Relaxed structures: P-3m1 Ti2O(0001) on P63/mmc Li3P(0001)

9 cells of Ti2O(0001) on 4 of Li3P(0001), with [2-1-10] along [11-20]; the film is strained by −4.5% and −4.5% in the plane and +3.4% along its normal. The learned potential PET-MAD placed the film on the substrate, for up to three pairs of terminations. DFT then relaxed up to 6 Å on each side of the interface, with the rest of the substrate held and the rest of the film rigid, and the same atoms of each slab alone.

The interface (72 Li, 27 O, 24 P and 54 Ti atoms), relaxed in r2SCAN+rVV10:
177
Lattice="8.4421 0 0 -4.221 7.3111 0 0 0 50.4" pbc="T T F"
Li 2.112 1.22 6.96
Li 6.333 1.22 6.96
Li 0.001 4.876 6.96
Li 4.223 4.876 6.96
P -0.001 2.437 8.095
P 4.22 2.437 8.095
P -2.111 6.093 8.095
P 2.11 6.093 8.095
Li 0 0 8.208
Li 4.221 0 8.208
Li -2.111 3.655 8.208
Li 2.11 3.655 8.208
Li 2.109 1.218 9.384
Li 6.33 1.218 9.384
Li -0.002 4.874 9.384
Li 4.219 4.874 9.384
Li -0.002 2.437 10.62
Li 4.219 2.437 10.62
Li -2.113 6.093 10.62
Li 2.108 6.093 10.62
Li 0 0 11.858
Li 4.221 0 11.858
P 2.11 1.219 11.858
P 6.332 1.219 11.858
Li -2.111 3.656 11.858
Li 2.111 3.656 11.858
P 0 4.874 11.858
P 4.221 4.874 11.858
Li 0 2.437 13.109
Li 4.221 2.437 13.109
Li -2.111 6.093 13.109
Li 2.111 6.093 13.109
Li 2.11 1.219 14.373
Li 6.332 1.219 14.373
Li 0 4.874 14.373
Li 4.221 4.874 14.373
Li 0 0 15.625
Li 4.221 0 15.625
P 0 2.437 15.625
P 4.221 2.437 15.625
Li -2.111 3.656 15.625
Li 2.111 3.656 15.625
P -2.111 6.093 15.625
P 2.111 6.093 15.625
Li 2.11 1.219 16.876
Li 6.332 1.219 16.876
Li 0 4.874 16.876
Li 4.221 4.874 16.876
Li 0 2.437 18.14
Li 4.221 2.437 18.14
Li -2.111 6.093 18.14
Li 2.111 6.093 18.14
Li 0 0 19.392
Li 4.221 0 19.392
P 2.11 1.219 19.392
P 6.332 1.219 19.392
Li -2.111 3.656 19.392
Li 2.111 3.656 19.392
P 0 4.874 19.392
P 4.221 4.874 19.392
Li 0 2.437 20.643
Li 4.221 2.437 20.643
Li -2.111 6.093 20.643
Li 2.111 6.093 20.643
Li 2.11 1.219 21.907
Li 6.332 1.219 21.907
Li 0 4.874 21.907
Li 4.221 4.874 21.907
Li 2.104 3.659 23.122
P -2.115 6.095 23.11
Li 4.231 0.012 23.174
Li 8.421 0.012 23.177
P -0.001 2.441 23.186
P 4.215 2.44 23.186
Li 6.326 3.641 23.173
P 2.106 6.091 23.187
Li 2.105 1.127 24.376
Li -0.094 4.927 24.379
Li 4.298 4.924 24.376
Li 6.332 1.217 24.569
Li -2.127 6.102 25.521
Li 0.445 2.698 25.603
Li 3.773 2.694 25.602
Li 2.106 5.574 25.603
P 2.1 1.22 26.955
P -0.013 4.88 26.957
P 4.212 4.878 26.955
Li 4.242 0.022 27.132
Li 6.321 3.622 27.132
Li 8.41 0.016 27.166
Li -2.116 6.093 27.722
Li 2.094 3.662 27.819
P 6.306 1.23 27.971
Li -0.032 2.426 27.98
Li 4.213 2.438 27.982
Li 2.101 6.121 27.98
Ti 2.09 0.655 29.621
Ti 4.696 5.167 29.62
Ti -0.493 5.156 29.656
Ti 4.833 0.369 30.106
Ti 7.809 0.361 30.123
Ti 6.317 2.936 30.106
Ti 0.752 2.862 30.494
Ti 3.455 2.875 30.497
Ti 2.119 5.224 30.494
Ti -2.117 6.092 32.27
Ti 6.328 1.216 32.363
Ti 0.733 1.188 32.478
Ti 3.478 1.187 32.471
Ti -0.715 3.695 32.474
Ti 4.927 3.699 32.471
Ti 0.66 6.076 32.473
Ti 3.556 6.076 32.479
Ti 2.105 3.654 32.681
O -0.721 2.02 33.82
O 4.937 2.019 33.818
O -2.114 4.49 33.81
O -3.499 6.89 33.814
O -0.728 6.889 33.81
O 2.107 6.919 33.82
O 2.107 1.995 33.89
O 0.67 4.483 33.892
O 3.543 4.482 33.89
Ti 2.11 0.392 35.198
Ti 4.926 0.405 35.184
Ti 7.733 0.405 35.183
Ti 0.69 2.833 35.204
Ti 3.527 2.833 35.202
Ti 6.33 2.835 35.184
Ti -0.715 5.282 35.2
Ti 2.108 5.29 35.204
Ti 4.933 5.281 35.198
Ti 0.7 1.216 37.432
Ti 3.514 1.216 37.432
Ti 6.328 1.216 37.432
Ti -0.707 3.653 37.432
Ti 2.107 3.653 37.432
Ti 4.921 3.653 37.432
Ti -2.114 6.09 37.432
Ti 0.7 6.09 37.432
Ti 3.514 6.09 37.432
O -0.707 2.028 38.789
O 2.107 2.028 38.789
O 4.921 2.028 38.789
O -2.114 4.465 38.789
O 0.7 4.465 38.789
O 3.514 4.465 38.789
O -3.521 6.902 38.789
O -0.707 6.902 38.789
O 2.107 6.902 38.789
Ti 2.106 0.402 40.121
Ti 4.92 0.402 40.121
Ti 7.734 0.402 40.121
Ti 0.699 2.839 40.121
Ti 3.514 2.839 40.121
Ti 6.327 2.839 40.121
Ti -0.708 5.276 40.121
Ti 2.107 5.276 40.121
Ti 4.92 5.276 40.121
Ti 0.698 1.22 42.492
Ti 3.512 1.22 42.492
Ti 6.326 1.22 42.492
Ti -0.71 3.657 42.492
Ti 2.105 3.657 42.492
Ti 4.919 3.657 42.492
Ti -2.116 6.093 42.492
Ti 0.698 6.093 42.492
Ti 3.512 6.093 42.492
O -0.71 2.031 43.44
O 2.104 2.031 43.44
O 4.918 2.031 43.44
O -2.117 4.468 43.44
O 0.697 4.468 43.44
O 3.511 4.468 43.44
O -3.524 6.905 43.44
O -0.71 6.905 43.44
O 2.104 6.905 43.44

The strained slab of P-3m1 Ti2O(0001) alone (27 O and 54 Ti atoms), relaxed in r2SCAN+rVV10:
81
Lattice="8.4421 0 0 -4.221 7.3111 0 0 0 26.88" pbc="T T F"
Ti 2.087 0.41 6.686
Ti 6.308 2.847 6.681
Ti 2.086 5.284 6.685
Ti 4.9 0.388 7.083
Ti 7.733 0.423 7.083
Ti 0.678 2.825 7.083
Ti 3.513 2.859 7.083
Ti -0.709 5.296 7.083
Ti 4.9 5.261 7.083
Ti 0.73 1.193 9.229
Ti 3.47 1.194 9.216
Ti 6.32 1.257 9.215
Ti -0.752 3.631 9.215
Ti 4.951 3.629 9.229
Ti 2.099 3.693 9.215
Ti -2.123 6.13 9.216
Ti 0.73 6.067 9.229
Ti 3.47 6.068 9.215
O -0.707 2.022 10.592
O 2.103 2.038 10.591
O 4.906 2.018 10.591
O -2.118 4.475 10.591
O 0.685 4.455 10.591
O 3.514 4.459 10.592
O -3.537 6.892 10.591
O -0.707 6.896 10.592
O 2.103 6.912 10.591
Ti 2.103 0.4 11.953
Ti 4.917 0.4 11.953
Ti 7.731 0.399 11.953
Ti 0.696 2.837 11.953
Ti 3.51 2.836 11.953
Ti 6.324 2.837 11.953
Ti -0.712 5.273 11.953
Ti 2.103 5.274 11.953
Ti 4.917 5.274 11.953
Ti 0.693 1.213 14.187
Ti 3.507 1.213 14.187
Ti 6.321 1.213 14.187
Ti -0.714 3.65 14.187
Ti 2.1 3.65 14.187
Ti 4.914 3.65 14.187
Ti -2.121 6.087 14.187
Ti 0.693 6.087 14.187
Ti 3.507 6.087 14.187
O -0.714 2.025 15.544
O 2.1 2.025 15.544
O 4.914 2.025 15.544
O -2.121 4.462 15.544
O 0.693 4.462 15.544
O 3.507 4.462 15.544
O -3.528 6.899 15.544
O -0.714 6.899 15.544
O 2.1 6.899 15.544
Ti 2.1 0.399 16.876
Ti 4.914 0.399 16.876
Ti 7.728 0.399 16.876
Ti 0.693 2.836 16.876
Ti 3.507 2.836 16.876
Ti 6.321 2.836 16.876
Ti -0.714 5.273 16.876
Ti 2.1 5.273 16.876
Ti 4.914 5.273 16.876
Ti 0.691 1.216 19.246
Ti 3.505 1.216 19.246
Ti 6.319 1.216 19.246
Ti -0.716 3.653 19.246
Ti 2.098 3.653 19.246
Ti 4.912 3.653 19.246
Ti -2.123 6.09 19.246
Ti 0.691 6.09 19.246
Ti 3.505 6.09 19.246
O -0.717 2.028 20.195
O 2.097 2.028 20.195
O 4.911 2.028 20.195
O -2.124 4.465 20.195
O 0.69 4.465 20.195
O 3.504 4.465 20.195
O -3.531 6.902 20.195
O -0.717 6.902 20.195
O 2.097 6.902 20.195

The interface (72 Li, 27 O, 24 P and 54 Ti atoms), relaxed in r2SCAN+rVV10:
177
Lattice="8.4421 0 0 -4.221 7.3111 0 0 0 50.4" pbc="T T F"
Li 2.112 1.22 6.995
Li 6.333 1.22 6.995
Li 0.001 4.876 6.995
Li 4.223 4.876 6.995
P -0.001 2.437 8.13
P 4.22 2.437 8.13
P -2.111 6.093 8.13
P 2.11 6.093 8.13
Li 0 0 8.243
Li 4.221 0 8.243
Li -2.111 3.655 8.243
Li 2.11 3.655 8.243
Li 2.109 1.218 9.419
Li 6.33 1.218 9.419
Li -0.002 4.874 9.419
Li 4.219 4.874 9.419
Li -0.002 2.437 10.655
Li 4.219 2.437 10.655
Li -2.113 6.093 10.655
Li 2.108 6.093 10.655
Li 0 0 11.893
Li 4.221 0 11.893
P 2.11 1.219 11.893
P 6.332 1.219 11.893
Li -2.111 3.656 11.893
Li 2.111 3.656 11.893
P 0 4.874 11.893
P 4.221 4.874 11.893
Li 0 2.437 13.144
Li 4.221 2.437 13.144
Li -2.111 6.093 13.144
Li 2.111 6.093 13.144
Li 2.11 1.219 14.409
Li 6.332 1.219 14.409
Li 0 4.874 14.409
Li 4.221 4.874 14.409
Li 0 0 15.66
Li 4.221 0 15.66
P 0 2.437 15.66
P 4.221 2.437 15.66
Li -2.111 3.656 15.66
Li 2.111 3.656 15.66
P -2.111 6.093 15.66
P 2.111 6.093 15.66
Li 2.11 1.219 16.911
Li 6.332 1.219 16.911
Li 0 4.874 16.911
Li 4.221 4.874 16.911
Li 0 2.437 18.175
Li 4.221 2.437 18.175
Li -2.111 6.093 18.175
Li 2.111 6.093 18.175
Li 0 0 19.427
Li 4.221 0 19.427
P 2.11 1.219 19.427
P 6.332 1.219 19.427
Li -2.111 3.656 19.427
Li 2.111 3.656 19.427
P 0 4.874 19.427
P 4.221 4.874 19.427
Li 0 2.437 20.678
Li 4.221 2.437 20.678
Li -2.111 6.093 20.678
Li 2.111 6.093 20.678
Li 2.11 1.219 21.942
Li 6.332 1.219 21.942
Li 0 4.874 21.942
Li 4.221 4.874 21.942
P 0.01 2.381 23.188
P 4.23 2.36 23.188
Li 2.135 3.584 23.21
Li 6.336 3.583 23.206
P -2.093 6.016 23.202
P 2.113 6.016 23.2
Li 0.015 7.244 23.229
Li 4.233 7.242 23.194
Li 2.132 1.115 24.429
Li 6.338 1.12 24.426
Li 0.011 4.744 24.4
Li 4.239 4.718 24.45
Li 0.031 2.279 25.782
Li -1.952 5.99 25.849
Li 2.004 5.976 25.84
Li 4.249 2.106 25.884
Li 4.215 7.101 26.329
P 2.058 0.976 26.863
P 6.412 0.983 26.852
P 4.241 4.754 26.863
P 0.022 4.663 26.967
Li 2.178 3.402 27.109
Li 6.272 3.401 27.076
Li 4.231 0.294 28.034
Li 0.017 1.455 28.333
Li -2.629 6.21 28.589
Li 2.681 6.22 28.565
Li 4.258 3.562 28.97
Ti 0.035 4.393 29.275
O 0.035 2.615 29.845
O -1.507 5.169 29.91
O 1.579 5.17 29.9
O 4.256 0.135 30.11
O 2.854 2.728 30.126
O 5.663 2.728 30.128
O 1.414 0.181 30.215
O 7.104 0.181 30.212
O 4.258 5.075 30.273
Ti 1.423 1.842 31.102
Ti 4.256 1.813 31.124
Ti 7.09 1.842 31.101
Ti -1.387 6.685 31.239
Ti 1.459 6.688 31.232
Ti 2.814 4.311 31.287
Ti 5.699 4.312 31.289
Ti 4.258 6.701 31.393
Ti 2.842 1.045 33.479
Ti 5.679 1.044 33.479
Ti 0.04 1.067 33.532
Ti 4.26 3.466 33.518
Ti -1.331 3.482 33.567
Ti 1.407 3.481 33.568
Ti -2.754 5.895 33.582
Ti 0.038 5.869 33.565
Ti 2.835 5.896 33.58
O 1.449 0.227 34.905
O 4.263 0.226 34.883
O 7.072 0.226 34.904
O 0.038 2.642 34.93
O 2.855 2.649 34.893
O 5.667 2.647 34.891
O -1.37 5.094 34.933
O 1.45 5.096 34.934
O 4.26 5.085 34.919
Ti 1.447 1.842 36.25
Ti 4.261 1.842 36.25
Ti 7.075 1.842 36.25
Ti 0.04 4.279 36.25
Ti 2.854 4.279 36.25
Ti 5.668 4.279 36.25
Ti -1.367 6.716 36.25
Ti 1.447 6.716 36.25
Ti 4.261 6.716 36.25
Ti 0.038 1.032 38.515
Ti 2.852 1.032 38.515
Ti 5.667 1.032 38.515
Ti -1.369 3.469 38.515
Ti 1.445 3.469 38.515
Ti 4.26 3.469 38.515
Ti -2.776 5.906 38.515
Ti 0.038 5.906 38.515
Ti 2.852 5.906 38.515
O 1.443 0.219 39.878
O 4.257 0.219 39.878
O 7.071 0.219 39.878
O 0.036 2.656 39.878
O 2.85 2.656 39.878
O 5.664 2.656 39.878
O -1.371 5.093 39.878
O 1.443 5.093 39.878
O 4.257 5.093 39.878
Ti 1.443 1.844 41.19
Ti 4.257 1.844 41.19
Ti 7.071 1.844 41.19
Ti 0.036 4.281 41.19
Ti 2.85 4.281 41.19
Ti 5.664 4.281 41.19
Ti -1.371 6.718 41.19
Ti 1.443 6.718 41.19
Ti 4.257 6.718 41.19
Ti 0.035 1.034 43.492
Ti 2.849 1.034 43.492
Ti 5.663 1.034 43.492
Ti -1.372 3.471 43.492
Ti 1.442 3.471 43.492
Ti 4.256 3.471 43.492
Ti -2.779 5.908 43.492
Ti 0.035 5.908 43.492
Ti 2.849 5.908 43.492

The strained slab of P-3m1 Ti2O(0001) alone (27 O and 54 Ti atoms), relaxed in r2SCAN+rVV10:
81
Lattice="8.4421 0 0 -4.221 7.3111 0 0 0 26.88" pbc="T T F"
O 1.478 0.045 6.805
O 4.292 0.045 6.805
O 7.106 0.045 6.805
O 0.071 2.482 6.805
O 2.885 2.482 6.805
O 5.699 2.482 6.805
O -1.336 4.919 6.805
O 1.478 4.919 6.805
O 4.292 4.919 6.805
Ti 1.468 1.676 7.747
Ti 4.282 1.676 7.747
Ti 7.096 1.676 7.747
Ti 0.061 4.113 7.747
Ti 2.875 4.113 7.747
Ti 5.689 4.113 7.747
Ti -1.346 6.55 7.747
Ti 1.468 6.55 7.747
Ti 4.282 6.55 7.747
Ti 0.057 0.863 10.14
Ti 2.871 0.863 10.14
Ti 5.685 0.863 10.14
Ti -1.35 3.3 10.14
Ti 1.464 3.3 10.14
Ti 4.278 3.3 10.14
Ti -2.757 5.737 10.14
Ti 0.057 5.737 10.14
Ti 2.871 5.737 10.14
O 1.464 0.051 11.497
O 4.278 0.051 11.497
O 7.092 0.051 11.497
O 0.057 2.488 11.497
O 2.871 2.488 11.497
O 5.685 2.488 11.497
O -1.35 4.925 11.497
O 1.464 4.925 11.497
O 4.278 4.925 11.497
Ti 1.464 1.675 12.822
Ti 4.278 1.675 12.822
Ti 7.092 1.675 12.822
Ti 0.057 4.112 12.822
Ti 2.871 4.112 12.822
Ti 5.685 4.112 12.822
Ti -1.35 6.549 12.822
Ti 1.464 6.549 12.822
Ti 4.278 6.549 12.822
Ti 0.055 0.865 15.087
Ti 2.869 0.865 15.087
Ti 5.683 0.865 15.087
Ti -1.352 3.302 15.087
Ti 1.462 3.302 15.087
Ti 4.276 3.302 15.087
Ti -2.759 5.739 15.087
Ti 0.055 5.739 15.087
Ti 2.869 5.739 15.087
O 1.459 0.052 16.449
O 4.274 0.052 16.449
O 7.088 0.052 16.449
O 0.052 2.489 16.449
O 2.866 2.489 16.449
O 5.681 2.489 16.449
O -1.355 4.926 16.449
O 1.46 4.926 16.449
O 4.274 4.926 16.449
Ti 1.46 1.677 17.761
Ti 4.274 1.677 17.761
Ti 7.088 1.677 17.761
Ti 0.053 4.114 17.761
Ti 2.867 4.114 17.761
Ti 5.681 4.114 17.761
Ti -1.354 6.551 17.761
Ti 1.46 6.551 17.761
Ti 4.274 6.551 17.761
Ti 0.052 0.867 20.064
Ti 2.866 0.867 20.064
Ti 5.68 0.867 20.064
Ti -1.355 3.304 20.064
Ti 1.459 3.304 20.064
Ti 4.273 3.304 20.064
Ti -2.762 5.741 20.064
Ti 0.052 5.741 20.064
Ti 2.866 5.741 20.064
